Relaxed surfaces of SiCo3Fe2 (P-3m1)

Miller indices refer to the conventional cell with roughly a = 4.0 Å, c = 4.9 Å. A slab's termination, or an adsorbate's site, needn't be the most stable one. Unless it was free, the lattice is the bulk crystal's, which may come from another functional.

A (0001) slab (6 Co, 4 Fe and 2 Si atoms, net moment 20.8 μB), relaxed in r2SCAN with the first 6 atoms held:
12
Lattice="3.9781 0 0 -1.989 3.4451 0 0 0 23.1228" pbc="T T F"
Co 1.989 1.148 5.993
Si 0 0 6.699
Co 0 2.297 7.425
Fe 1.989 1.148 8.242
Co 0 0 9.078
Fe 0 2.297 9.915
Co 1.989 1.148 10.727
Si 0 0 11.487
Co 0 2.297 12.324
Fe 1.989 1.148 13.222
Co 0 0 13.853
Fe 0 2.297 14.679

A (0001) slab with O added as an adsorbate (18 Co, 12 Fe, 1 O and 6 Si atoms, net moment 62.5 μB), relaxed in r2SCAN with the first 18 atoms held:
37
Lattice="0 6.8902 0 -5.9671 3.4451 0 0 0 23.1228" pbc="T T F"
Co -1.989 1.148 5.993
Co -3.978 4.593 5.993
Co 0 4.593 5.993
Si 0 0 6.699
Si -1.989 3.445 6.699
Si -3.978 6.89 6.699
Co -3.978 2.297 7.425
Co 0 2.297 7.425
Co -1.989 5.742 7.425
Fe -1.989 1.148 8.242
Fe -3.978 4.593 8.242
Fe 0 4.593 8.242
Co 0 0 9.078
Co -1.989 3.445 9.078
Co -3.978 6.89 9.078
Fe -3.978 2.297 9.915
Fe 0 2.297 9.915
Fe -1.989 5.742 9.915
Co -1.989 1.148 10.739
Co -3.978 4.597 10.719
Co -0.003 4.592 10.719
Si -5.962 3.442 11.478
Si -1.991 3.452 11.489
Si -3.985 6.889 11.489
Co -3.968 2.291 12.294
Co -0.025 2.288 12.32
Co -1.994 5.768 12.32
Fe -3.969 4.619 13.21
Fe -0.018 4.573 13.21
Fe -2.027 1.171 13.266
Co -5.861 3.384 13.772
Co -2.019 3.496 13.841
Co -4.037 6.89 13.841
Fe -3.967 2.29 14.664
Fe -0.081 2.277 14.716
Fe -2.012 5.822 14.716
O -1.088 0.628 15.1

A (0001) slab (18 Co, 12 Fe and 6 Si atoms, net moment 62.3 μB), relaxed in r2SCAN with the first 18 atoms held:
36
Lattice="0 6.8902 0 -5.9671 3.4451 0 0 0 23.1228" pbc="T T F"
Co -1.989 1.148 5.993
Co -3.978 4.593 5.993
Co 0 4.593 5.993
Si 0 0 6.699
Si -1.989 3.445 6.699
Si -3.978 6.89 6.699
Co -3.978 2.297 7.425
Co 0 2.297 7.425
Co -1.989 5.742 7.425
Fe -1.989 1.148 8.242
Fe -3.978 4.593 8.242
Fe 0 4.593 8.242
Co 0 0 9.078
Co -1.989 3.445 9.078
Co -3.978 6.89 9.078
Fe -3.978 2.297 9.915
Fe 0 2.297 9.915
Fe -1.989 5.742 9.915
Co -1.989 1.148 10.728
Co -3.978 4.594 10.727
Co 0 4.593 10.727
Si 0 0 11.485
Si -1.989 3.445 11.486
Si -3.978 6.89 11.486
Co -3.978 2.297 12.321
Co -0.001 2.297 12.322
Co -1.99 5.743 12.322
Fe -1.989 1.148 13.221
Fe -3.977 4.594 13.22
Fe 0 4.592 13.22
Co -5.965 3.444 13.85
Co -1.989 3.446 13.853
Co -3.979 6.89 13.853
Fe -3.98 2.298 14.679
Fe 0 2.294 14.679
Fe -1.986 5.743 14.679
